Relaxed structures: P-3c1 Mg4Nb2O9(0001) on Pnma SnS(100)

3 cells of Mg4Nb2O9(0001) on 4 of SnS(100), with [01-10] along [001]; the film is strained by +2.8% and −0.5% in the plane and −0.6% along its normal. The learned potential PET-MAD placed the film on the substrate, for up to three pairs of terminations. DFT then relaxed up to 6 Å on each side of the interface, with the rest of the substrate held and the rest of the film rigid, and the same atoms of each slab alone.

The interface (36 Mg, 18 Nb, 81 O, 32 S and 32 Sn atoms), relaxed in r2SCAN+rVV10:
199
Lattice="0 8.8518 0 -7.9245 -4.4259 0 0 0 56" pbc="T T F"
Sn -4.958 -0.457 7.376
Sn -0.996 -0.458 7.376
Sn -4.958 3.968 7.376
Sn -0.996 3.968 7.376
S -6.939 -2.191 7.74
S -6.939 2.235 7.74
S -2.977 2.235 7.74
S -2.977 6.661 7.74
S -4.96 0.009 9.941
S -0.998 0.009 9.941
S -4.96 4.435 9.941
S -0.998 4.435 9.941
Sn -6.944 -2.687 10.289
Sn -6.944 1.739 10.289
Sn -2.982 1.739 10.289
Sn -2.982 6.165 10.289
Sn -4.953 -1.656 12.987
Sn -4.953 2.77 12.987
Sn -0.991 2.769 12.987
Sn -0.991 7.195 12.987
S -6.934 0.069 13.333
S -2.972 0.069 13.333
S -6.934 4.495 13.333
S -2.972 4.495 13.333
S -4.953 -2.144 15.577
S -4.953 2.282 15.577
S -0.991 2.282 15.577
S -0.991 6.708 15.577
Sn -6.934 -3.869 15.924
Sn -6.934 0.557 15.924
Sn -2.972 0.557 15.924
Sn -2.972 4.983 15.924
Sn -4.953 -0.557 18.569
Sn -4.953 3.869 18.569
Sn -0.991 3.869 18.569
Sn -0.991 8.295 18.569
S -6.934 -2.282 18.915
S -6.934 2.144 18.915
S -2.972 2.144 18.915
S -2.972 6.569 18.915
S -4.953 -0.069 21.159
S -0.991 -0.069 21.159
S -4.953 4.356 21.159
S -0.991 4.356 21.159
Sn -6.934 -2.769 21.505
Sn -6.934 1.656 21.505
Sn -2.972 1.656 21.505
Sn -2.972 6.082 21.505
Sn -4.955 -1.644 24.064
Sn -0.912 7.286 24.15
Sn -1.064 2.789 24.19
Sn -4.956 2.862 24.189
S -6.949 0.045 24.395
S -2.97 0.064 24.379
S -2.967 4.584 24.515
S -6.916 4.606 24.558
S -4.928 2.235 26.71
S -4.981 -2.105 26.807
S -1.099 2.279 26.836
S -0.882 6.764 26.775
Sn -6.855 0.429 26.963
Sn -3.038 0.399 26.997
Sn -2.874 5.071 27.148
Sn -6.986 -3.824 27.266
Mg -7.704 2.649 29.301
Mg -2.225 2.683 29.341
Mg -4.935 -1.758 29.364
O -3.262 1.122 29.797
O -5.929 5.506 29.783
O -0.679 5.469 29.822
O -3.078 7.044 29.825
O -5.889 -0.191 29.869
O -0.64 -0.176 29.865
O -5.849 2.63 29.866
O -0.413 2.602 29.92
O -3.289 4.186 29.875
Nb -7.595 -0.288 30.682
Nb -2.341 -0.289 30.664
Nb -5.01 4.098 30.658
Mg -7.632 -3.266 31.235
Mg -4.992 1.159 31.19
Mg -2.357 5.567 31.209
O -3.863 -0.3 32.126
O -4.235 2.808 32.146
O -4.235 5.417 32.132
O -1.583 7.241 32.147
O -6.853 -1.612 32.173
O -6.855 0.99 32.15
O -1.583 0.991 32.152
O -6.51 4.131 32.151
O -1.218 4.126 32.156
Mg -4.991 -1.761 32.98
Mg -7.636 2.658 32.975
Mg -2.358 2.666 32.975
Nb -7.622 -0.328 33.661
Nb -2.333 -0.323 33.656
Nb -4.98 4.106 33.653
O -5.878 -0.443 34.441
O -3.236 3.983 34.441
O -0.595 8.409 34.441
O -5.747 -3.2 34.451
O -3.345 -1.722 34.452
O -3.106 1.226 34.451
O -5.987 2.704 34.452
O -0.704 2.704 34.452
O -0.464 5.651 34.451
Mg -7.624 -3.262 35.382
Mg -4.983 1.164 35.382
Mg -2.341 5.59 35.382
Mg -4.999 -1.792 35.853
Mg -7.641 2.633 35.853
Mg -2.357 2.633 35.853
O -6.876 -1.853 36.785
O -4.104 -0.186 36.795
O -6.635 1.093 36.781
O -1.352 1.093 36.781
O -4.235 2.573 36.785
O -6.745 4.24 36.795
O -1.462 4.24 36.795
O -3.993 5.519 36.781
O -1.593 6.999 36.785
Nb -7.644 -0.303 37.573
Nb -2.361 -0.303 37.573
Nb -5.002 4.123 37.573
Mg -7.626 -3.283 38.283
Mg -4.985 1.143 38.283
Mg -2.343 5.569 38.283
O -3.117 -1.597 39.084
O -6.134 -0.32 39.081
O -0.851 -0.32 39.081
O -3.104 0.976 39.078
O -5.758 2.829 39.084
O -0.475 2.829 39.084
O -3.493 4.105 39.081
O -5.746 5.402 39.078
O -0.463 5.402 39.078
Mg -4.984 -1.77 39.886
Mg -7.625 2.656 39.886
Mg -2.342 2.656 39.886
Nb -7.643 -0.324 40.59
Nb -2.36 -0.324 40.59
Nb -5.002 4.102 40.59
O -6.637 -1.721 41.384
O -4.102 -0.442 41.37
O -6.877 1.224 41.383
O -1.594 1.224 41.383
O -3.996 2.705 41.384
O -6.744 3.984 41.37
O -1.461 3.984 41.37
O -4.236 5.65 41.383
O -1.354 7.131 41.384
Mg -7.641 -3.261 42.313
Mg -4.999 1.165 42.313
Mg -2.358 5.59 42.313
Mg -4.983 -1.792 42.784
Mg -7.625 2.634 42.784
Mg -2.342 2.634 42.784
O -5.988 -3.334 43.713
O -5.877 -0.184 43.724
O -0.594 -0.184 43.724
O -3.346 1.091 43.713
O -5.75 2.575 43.717
O -0.467 2.575 43.717
O -3.235 4.242 43.724
O -0.705 5.517 43.713
O -3.108 7.001 43.717
Nb -7.619 -0.303 44.516
Nb -2.336 -0.304 44.516
Nb -4.978 4.122 44.516
Mg -7.635 -3.291 45.165
Mg -4.993 1.135 45.165
Mg -2.352 5.561 45.165
O -6.872 -1.626 46.026
O -3.864 -0.311 46.028
O -6.853 0.974 46.013
O -1.571 0.974 46.013
O -4.23 2.8 46.026
O -6.506 4.115 46.028
O -1.223 4.115 46.028
O -4.212 5.4 46.013
O -1.589 7.225 46.026
Mg -4.984 -1.784 46.944
Mg -7.625 2.642 46.944
Mg -2.342 2.642 46.944
Nb -7.612 -0.332 47.522
Nb -2.329 -0.332 47.522
Nb -4.971 4.094 47.522
O -3.305 -1.713 48.326
O -5.91 -0.447 48.305
O -3.084 1.19 48.311
O -5.947 2.713 48.326
O -0.663 2.713 48.326
O -3.268 3.979 48.305
O -5.725 5.616 48.311
O -0.443 5.616 48.311
O -0.627 8.405 48.305
Mg -7.586 -3.288 48.611
Mg -4.945 1.138 48.611
Mg -2.303 5.564 48.611

The strained slab of P-3c1 Mg4Nb2O9(0001) alone (36 Mg, 18 Nb and 81 O atoms), relaxed in r2SCAN+rVV10:
135
Lattice="0 8.8518 0 -7.9245 -4.4259 0 0 0 33.6" pbc="T T F"
Mg -4.938 -1.76 7.327
Mg -7.58 2.666 7.326
Mg -2.297 2.666 7.321
O -5.906 -0.172 7.58
O -0.623 -0.172 7.58
O -3.296 1.086 7.559
O -5.713 2.618 7.572
O -0.43 2.618 7.571
O -3.264 4.254 7.579
O -5.937 5.511 7.56
O -0.654 5.511 7.56
O -3.071 7.045 7.572
Nb -7.604 -0.291 8.367
Nb -2.321 -0.29 8.367
Nb -4.962 4.135 8.367
Mg -7.615 -3.264 8.924
Mg -4.974 1.162 8.924
Mg -2.332 5.588 8.924
O -6.84 -1.602 9.87
O -3.86 -0.316 9.857
O -6.862 1.008 9.859
O -1.579 1.008 9.86
O -4.199 2.824 9.87
O -6.501 4.11 9.857
O -1.218 4.11 9.857
O -4.221 5.434 9.859
O -1.557 7.25 9.87
Mg -4.986 -1.76 10.726
Mg -7.627 2.666 10.726
Mg -2.344 2.666 10.726
Nb -7.614 -0.321 11.365
Nb -2.33 -0.321 11.365
Nb -4.972 4.105 11.365
O -5.74 -3.197 12.17
O -3.339 -1.718 12.172
O -5.871 -0.44 12.16
O -3.099 1.229 12.17
O -5.98 2.707 12.172
O -0.697 2.707 12.172
O -3.23 3.986 12.16
O -0.457 5.655 12.17
O -0.588 8.412 12.16
Mg -7.618 -3.258 13.102
Mg -4.976 1.167 13.102
Mg -2.335 5.593 13.102
Mg -4.992 -1.789 13.572
Mg -7.634 2.637 13.572
Mg -2.351 2.637 13.572
O -6.869 -1.85 14.505
O -4.097 -0.183 14.515
O -6.628 1.097 14.5
O -1.345 1.097 14.5
O -4.228 2.576 14.505
O -6.739 4.243 14.515
O -1.456 4.243 14.515
O -3.986 5.522 14.5
O -1.587 7.002 14.505
Nb -7.637 -0.299 15.292
Nb -2.354 -0.299 15.292
Nb -4.995 4.126 15.292
Mg -7.619 -3.28 16.002
Mg -4.978 1.146 16.002
Mg -2.336 5.572 16.002
O -3.11 -1.594 16.804
O -6.127 -0.317 16.801
O -0.844 -0.317 16.801
O -3.098 0.98 16.797
O -5.752 2.832 16.804
O -0.469 2.832 16.804
O -3.486 4.109 16.801
O -5.739 5.405 16.797
O -0.456 5.405 16.797
Mg -4.977 -1.766 17.606
Mg -7.619 2.659 17.606
Mg -2.336 2.659 17.606
Nb -7.636 -0.321 18.309
Nb -2.353 -0.321 18.309
Nb -4.995 4.105 18.309
O -6.63 -1.717 19.104
O -4.095 -0.439 19.089
O -6.871 1.228 19.102
O -1.588 1.228 19.102
O -3.989 2.709 19.104
O -6.737 3.987 19.089
O -1.454 3.987 19.089
O -4.229 5.654 19.102
O -1.348 7.135 19.104
Mg -7.634 -3.258 20.032
Mg -4.993 1.168 20.032
Mg -2.351 5.594 20.032
Mg -4.977 -1.789 20.503
Mg -7.618 2.637 20.503
Mg -2.335 2.637 20.503
O -5.981 -3.331 21.432
O -5.87 -0.181 21.443
O -0.587 -0.181 21.443
O -3.34 1.095 21.432
O -5.743 2.578 21.436
O -0.46 2.578 21.436
O -3.228 4.245 21.443
O -0.698 5.521 21.432
O -3.102 7.004 21.436
Nb -7.612 -0.3 22.235
Nb -2.329 -0.3 22.235
Nb -4.971 4.126 22.235
Mg -7.628 -3.287 22.884
Mg -4.987 1.138 22.884
Mg -2.345 5.564 22.884
O -6.865 -1.623 23.746
O -3.857 -0.308 23.748
O -6.847 0.977 23.732
O -1.564 0.977 23.732
O -4.223 2.803 23.746
O -6.499 4.118 23.748
O -1.216 4.118 23.748
O -4.205 5.403 23.732
O -1.582 7.229 23.746
Mg -4.977 -1.78 24.663
Mg -7.619 2.645 24.663
Mg -2.336 2.645 24.663
Nb -7.606 -0.328 25.241
Nb -2.323 -0.328 25.241
Nb -4.964 4.098 25.241
O -3.298 -1.71 26.046
O -5.903 -0.444 26.024
O -3.077 1.193 26.031
O -5.94 2.716 26.046
O -0.657 2.716 26.046
O -3.261 3.982 26.024
O -5.719 5.619 26.031
O -0.436 5.619 26.031
O -0.62 8.408 26.024
Mg -7.58 -3.285 26.33
Mg -4.938 1.141 26.33
Mg -2.297 5.567 26.33
